Relaxed crystal structures

Ta7BiP (P4/nmm), relaxed in r2SCAN+rVV10:
{"group": "P4/nmm", "origin": 2, "cell": {"a": 3.368, "c": 29.44}, "sites": [["Ta", "2c", 0.25, 0.25, 0.0248], ["Ta", "2c", 0.25, 0.25, 0.2567], ["Ta", "2c", 0.25, 0.25, 0.3639], ["Ta", "2c", 0.25, 0.25, 0.4727], ["Ta", "2c", 0.25, 0.25, 0.5817], ["Ta", "2c", 0.25, 0.25, 0.6908], ["Ta", "2c", 0.25, 0.25, 0.8035], ["Bi", "2c", 0.25, 0.25, 0.9148], ["P", "2c", 0.25, 0.25, 0.1674]]}

Ta7BiP (Pmmn), relaxed in r2SCAN+rVV10:
{"group": "Pmmn", "origin": 2, "cell": {"a": 3.341, "b": 3.32, "c": 30.652}, "sites": [["Ta", "2a", 0.25, 0.25, 0.0268], ["Ta", "2a", 0.25, 0.25, 0.9213], ["Ta", "2a", 0.25, 0.25, 0.1342], ["P", "2a", 0.25, 0.25, 0.8339], ["Ta", "2b", 0.25, 0.75, 0.2268], ["Ta", "2b", 0.25, 0.75, 0.7168], ["Ta", "2b", 0.25, 0.75, 0.3344], ["Ta", "2b", 0.25, 0.75, 0.6162], ["Bi", "2b", 0.25, 0.75, 0.4468]]}

Ta7BiP (Amm2), relaxed in r2SCAN+rVV10:
{"group": "Amm2", "cell": {"a": 10.109, "b": 3.344, "c": 9.804}, "sites": [["Ta", "2a", 0, 0, 0], ["Ta", "4c", 0.148, 0, 0.6903], ["Ta", "4c", 0.2418, 0, 0.3986], ["Ta", "4c", 0.3596, 0, 0.1014], ["Bi", "2b", 0.5, 0, 0.8268], ["P", "2a", 0, 0, 0.3007]]}

Ta4P (Cmcm), no spin, relaxed in r2SCAN+rVV10:
{"group": "Cmcm", "cell": {"a": 3.409, "b": 10.065, "c": 9.755}, "sites": [["Ta", "4a", 0, 0, 0], ["Ta", "8f", 0, 0.3019, 0.1012], ["Ta", "4c", 0, 0.6091, 0.25], ["P", "4c", 0, 0.9143, 0.25]]}

Ta7P (Cmcm), no spin, relaxed in r2SCAN+rVV10:
{"group": "Cmcm", "cell": {"a": 3.379, "b": 10.232, "c": 15.92}, "sites": [["Ta", "4c", 0, 0.0505, 0.25], ["Ta", "8f", 0, 0.7458, 0.1587], ["Ta", "8f", 0, 0.4533, 0.0988], ["Ta", "8f", 0, 0.1479, 0.0298], ["P", "4c", 0, 0.3596, 0.25]]}

Ta7BiP (C2/m), relaxed in r2SCAN+rVV10:
{"group": "C2/m", "cell": {"a": 10.311, "b": 3.396, "c": 38.815, "beta": 100.73}, "sites": [["Ta", "4i", 0.1568, 0, 0.0126], ["Ta", "4i", 0.4822, 0, 0.0407], ["Ta", "4i", 0.7929, 0, 0.0659], ["Ta", "4i", 0.1233, 0, 0.1038], ["Ta", "4i", 0.8466, 0, 0.142], ["Ta", "4i", 0.5711, 0, 0.1669], ["Ta", "4i", 0.2848, 0, 0.194], ["Ta", "4i", 0.9985, 0, 0.2209], ["Ta", "4i", 0.7223, 0, 0.2458], ["Ta", "4i", 0.4472, 0, 0.2847], ["Ta", "4i", 0.7761, 0, 0.3217], ["Ta", "4i", 0.0955, 0, 0.3477], ["Ta", "4i", 0.4147, 0, 0.3727], ["Ta", "4i", 0.7472, 0, 0.4014], ["P", "4i", 0.4341, 0, 0.1038], ["P", "4i", 0.1341, 0, 0.2839], ["Bi", "4i", 0.0492, 0, 0.4292], ["Bi", "4i", 0.3404, 0, 0.4732]]}

Ta7BiP (C2/m), relaxed in r2SCAN+rVV10:
{"group": "C2/m", "cell": {"a": 10.242, "b": 3.392, "c": 78.141, "beta": 94.5}, "sites": [["Ta", "4i", 0.1517, 0, 0.0061], ["Ta", "4i", 0.4658, 0, 0.0201], ["Ta", "4i", 0.7657, 0, 0.0324], ["Ta", "4i", 0.0814, 0, 0.051], ["Ta", "4i", 0.788, 0, 0.0696], ["Ta", "4i", 0.5027, 0, 0.0818], ["Ta", "4i", 0.2055, 0, 0.0959], ["Ta", "4i", 0.9166, 0, 0.108], ["Ta", "4i", 0.6193, 0, 0.1221], ["Ta", "4i", 0.3341, 0, 0.1343], ["Ta", "4i", 0.0408, 0, 0.153], ["Ta", "4i", 0.3564, 0, 0.1715], ["Ta", "4i", 0.6566, 0, 0.1838], ["Ta", "4i", 0.9708, 0, 0.1978], ["Ta", "4i", 0.2748, 0, 0.21], ["Ta", "4i", 0.5885, 0, 0.224], ["Ta", "4i", 0.8886, 0, 0.2363], ["Ta", "4i", 0.2042, 0, 0.2549], ["Ta", "4i", 0.9116, 0, 0.2737], ["Ta", "4i", 0.626, 0, 0.2859], ["Ta", "4i", 0.3286, 0, 0.2992], ["Ta", "4i", 0.0314, 0, 0.3124], ["Ta", "4i", 0.7452, 0, 0.3246], ["Ta", "4i", 0.4537, 0, 0.3438], ["Ta", "4i", 0.7682, 0, 0.3619], ["Ta", "4i", 0.0775, 0, 0.3746], ["Ta", "4i", 0.3865, 0, 0.3871], ["Ta", "4i", 0.7086, 0, 0.4014], ["P", "4i", 0.3906, 0, 0.051], ["P", "4i", 0.7314, 0, 0.1529], ["P", "4i", 0.5138, 0, 0.2549], ["P", "4i", 0.1421, 0, 0.3433], ["Bi", "4i", -0.0005, 0, 0.4146], ["Bi", "4i", 0.2765, 0, 0.4366], ["Bi", "4i", 0.5798, 0, 0.4622], ["Bi", "4i", 0.8354, 0, 0.4867]]}

Ta7Bi (P4/nmm), no spin, relaxed in r2SCAN+rVV10:
{"group": "P4/nmm", "origin": 2, "cell": {"a": 3.347, "c": 27.846}, "sites": [["Ta", "2c", 0.25, 0.25, 0.0289], ["Ta", "2c", 0.25, 0.25, 0.9128], ["Ta", "2c", 0.25, 0.25, 0.1455], ["Ta", "2c", 0.25, 0.25, 0.797], ["Ta", "2c", 0.25, 0.25, 0.2623], ["Ta", "2c", 0.25, 0.25, 0.6801], ["Ta", "2c", 0.25, 0.25, 0.3727], ["Bi", "2c", 0.25, 0.25, 0.5588]]}

Ta7BiP (Pmmn), relaxed in r2SCAN+rVV10:
{"group": "Pmmn", "origin": 2, "cell": {"a": 13.827, "b": 3.375, "c": 29.192}, "sites": [["Ta", "4f", 0.9278, 0.25, 0.6667], ["Ta", "4f", 0.1503, 0.25, 0.7036], ["Ta", "4f", 0.857, 0.25, 0.7705], ["Ta", "4f", 0.0756, 0.25, 0.8059], ["Ta", "2b", 0.75, 0.25, 0.8769], ["Ta", "4f", -0.0011, 0.25, 0.9122], ["Ta", "2a", 0.25, 0.25, 0.9467], ["Ta", "4f", 0.9252, 0.25, 0.0191], ["Ta", "4f", 0.1445, 0.25, 0.0536], ["Ta", "4f", 0.8569, 0.25, 0.1215], ["Ta", "4f", 0.0755, 0.25, 0.1569], ["Ta", "2b", 0.75, 0.25, 0.2265], ["Ta", "4f", -0.0031, 0.25, 0.2645], ["Ta", "2a", 0.25, 0.25, 0.2969], ["Ta", "4f", 0.9212, 0.25, 0.3659], ["Ta", "4f", 0.1456, 0.25, 0.4029], ["P", "2b", 0.75, 0.25, 0.638], ["P", "2b", 0.75, 0.25, 0.9868], ["P", "2a", 0.25, 0.25, 0.8397], ["P", "2a", 0.25, 0.25, 0.1902], ["Bi", "2b", 0.75, 0.25, 0.5237], ["Bi", "4f", 0.0108, 0.25, 0.5551], ["Bi", "2a", 0.25, 0.25, 0.6088]]}

Ta6P (Cmcm), no spin, relaxed in r2SCAN+rVV10:
{"group": "Cmcm", "cell": {"a": 3.391, "b": 10.214, "c": 13.811}, "sites": [["Ta", "4a", 0, 0, 0], ["Ta", "8f", 0, 0.3056, 0.0749], ["Ta", "8f", 0, 0.5985, 0.1437], ["Ta", "4c", 0, 0.9027, 0.25], ["P", "4c", 0, 0.2121, 0.25]]}

Ta7BiP (Pmmm), relaxed in r2SCAN+rVV10:
{"group": "Pmmm", "cell": {"a": 15.618, "b": 15.603, "c": 5.207}, "sites": [["Ta", "1a", 0, 0, 0], ["Ta", "1h", 0.5, 0.5, 0.5], ["Bi", "2i", 0.3326, 0, 0], ["Bi", "2m", 0, 0.332, 0], ["Bi", "4y", 0.3331, 0.3336, 0], ["P", "2l", 0.1634, 0.5, 0.5], ["P", "2p", 0.5, 0.1628, 0.5], ["P", "4z", 0.164, 0.1667, 0.5], ["Ta", "2j", 0.0828, 0, 0.5], ["Ta", "2j", 0.2486, 0, 0.5], ["Ta", "2j", 0.4182, 0, 0.5], ["Ta", "4z", 0.0847, 0.3337, 0.5], ["Ta", "4z", 0.2474, 0.333, 0.5], ["Ta", "4z", 0.4184, 0.3281, 0.5], ["Ta", "4y", 0.1642, 0.0833, 0], ["Ta", "4y", 0.1657, 0.2481, 0], ["Ta", "4y", 0.1653, 0.418, 0], ["Ta", "2o", 0.5, 0.0841, 0], ["Ta", "2o", 0.5, 0.2465, 0], ["Ta", "2o", 0.5, 0.4178, 0], ["Ta", "4u", 0, 0.1627, 0.2508], ["Ta", "2r", 0, 0.5, 0.2542], ["Ta", "8A", 0.3324, 0.1659, 0.2552], ["Ta", "4x", 0.3295, 0.5, 0.2566]]}

Ta7BiP (C2/m), relaxed in r2SCAN+rVV10:
{"group": "C2/m", "cell": {"a": 10.091, "b": 3.441, "c": 19.961, "beta": 95.71}, "sites": [["Ta", "4i", 0.8501, 0, 0.0281], ["Ta", "4i", 0.5646, 0, 0.0741], ["Ta", "4i", 0.2762, 0, 0.1471], ["Ta", "4i", 0.595, 0, 0.221], ["Ta", "4i", 0.9045, 0, 0.2703], ["Ta", "4i", 0.2157, 0, 0.32], ["Ta", "4i", 0.5365, 0, 0.3697], ["P", "4i", 0.9692, 0, 0.1481], ["Bi", "4i", 0.8372, 0, 0.4314]]}

Ta7BiP (Cm), relaxed in r2SCAN+rVV10:
{"group": "Cm", "cell": {"a": 10.254, "b": 3.389, "c": 77.957, "beta": 93.09}, "sites": [["Ta", "2a", 0, 0, 0], ["Ta", "2a", 0.3109, 0, 0.0133], ["Ta", "2a", 0.6089, 0, 0.0255], ["Ta", "2a", 0.9205, 0, 0.0443], ["Ta", "2a", 0.6242, 0, 0.0631], ["Ta", "2a", 0.3363, 0, 0.0753], ["Ta", "2a", 0.0362, 0, 0.0886], ["Ta", "2a", 0.7361, 0, 0.1018], ["Ta", "2a", 0.4481, 0, 0.1141], ["Ta", "2a", 0.1518, 0, 0.1329], ["Ta", "2a", 0.4634, 0, 0.1517], ["Ta", "2a", 0.7615, 0, 0.1639], ["Ta", "2a", 0.0724, 0, 0.1772], ["Ta", "2a", 0.3835, 0, 0.1904], ["Ta", "2a", 0.6815, 0, 0.2026], ["Ta", "2a", 0.9931, 0, 0.2214], ["Ta", "2a", 0.6968, 0, 0.2402], ["Ta", "2a", 0.4086, 0, 0.2525], ["Ta", "2a", 0.1089, 0, 0.2657], ["Ta", "2a", 0.8087, 0, 0.279], ["Ta", "2a", 0.5208, 0, 0.2913], ["Ta", "2a", 0.2248, 0, 0.3102], ["Ta", "2a", 0.5364, 0, 0.3286], ["Ta", "2a", 0.8352, 0, 0.3408], ["Ta", "2a", 0.148, 0, 0.3548], ["Ta", "2a", 0.4486, 0, 0.3674], ["Ta", "2a", 0.7578, 0, 0.3813], ["Ta", "2a", 0.0594, 0, 0.3933], ["Ta", "2a", 0.3808, 0, 0.408], ["Ta", "2a", 0.6891, 0, 0.9867], ["Ta", "2a", 0.3911, 0, 0.9745], ["Ta", "2a", 0.0795, 0, 0.9557], ["Ta", "2a", 0.3757, 0, 0.9369], ["Ta", "2a", 0.6637, 0, 0.9247], ["Ta", "2a", 0.9638, 0, 0.9114], ["Ta", "2a", 0.2638, 0, 0.8982], ["Ta", "2a", 0.5518, 0, 0.8859], ["Ta", "2a", 0.848, 0, 0.8671], ["Ta", "2a", 0.5364, 0, 0.8483], ["Ta", "2a", 0.2385, 0, 0.8361], ["Ta", "2a", 0.9275, 0, 0.8228], ["Ta", "2a", 0.6166, 0, 0.8096], ["Ta", "2a", 0.3186, 0, 0.7974], ["Ta", "2a", 0.007, 0, 0.7786], ["Ta", "2a", 0.3032, 0, 0.7598], ["Ta", "2a", 0.5915, 0, 0.7475], ["Ta", "2a", 0.8913, 0, 0.7343], ["Ta", "2a", 0.1916, 0, 0.721], ["Ta", "2a", 0.4795, 0, 0.7088], ["Ta", "2a", 0.7759, 0, 0.6899], ["Ta", "2a", 0.464, 0, 0.6714], ["Ta", "2a", 0.1648, 0, 0.659], ["Ta", "2a", 0.8542, 0, 0.6455], ["Ta", "2a", 0.5453, 0, 0.6322], ["Ta", "2a", 0.2443, 0, 0.6203], ["Ta", "2a", 0.924, 0, 0.6054], ["P", "2a", 0.2306, 0, 0.0443], ["P", "2a", 0.8417, 0, 0.1329], ["P", "2a", 0.3031, 0, 0.2214], ["P", "2a", 0.9148, 0, 0.31], ["P", "2a", 0.7694, 0, 0.9557], ["P", "2a", 0.1582, 0, 0.8671], ["P", "2a", 0.6969, 0, 0.7786], ["P", "2a", 0.0855, 0, 0.69], ["Bi", "2a", 0.6684, 0, 0.4211], ["Bi", "2a", 0.9424, 0, 0.4432], ["Bi", "2a", 0.24, 0, 0.4688], ["Bi", "2a", 0.4904, 0, 0.4933], ["Bi", "2a", 0.8147, 0, 0.5201], ["Bi", "2a", 0.0649, 0, 0.5446], ["Bi", "2a", 0.3627, 0, 0.5702], ["Bi", "2a", 0.6356, 0, 0.5923]]}

Ta7BiP (C2/m), relaxed in r2SCAN+rVV10:
{"group": "C2/m", "cell": {"a": 29.409, "b": 3.42, "c": 13.194, "beta": 97.8}, "sites": [["Ta", "4i", 0.0022, 0, 0.1243], ["Ta", "4i", 0.1109, 0, 0.9248], ["Ta", "4i", 0.1141, 0, 0.6674], ["Ta", "4i", 0.1146, 0, 0.1657], ["Ta", "4i", 0.1592, 0, 0.4032], ["Ta", "4i", 0.2223, 0, 0.936], ["Ta", "4i", 0.2279, 0, 0.2128], ["Ta", "4i", 0.262, 0, 0.5918], ["Ta", "4i", 0.3146, 0, 0.4054], ["Ta", "4i", 0.3297, 0, 0.9405], ["Ta", "4i", 0.3367, 0, 0.1857], ["Ta", "4i", 0.4369, 0, 0.7277], ["Ta", "4i", 0.4412, 0, 0.2117], ["Ta", "4i", 0.4452, 0, 0.9783], ["Bi", "4i", 0.0058, 0, 0.6381], ["Bi", "4i", 0.4102, 0, 0.5101], ["P", "4i", 0.2076, 0, 0.7318], ["P", "4i", 0.333, 0, 0.7384]]}
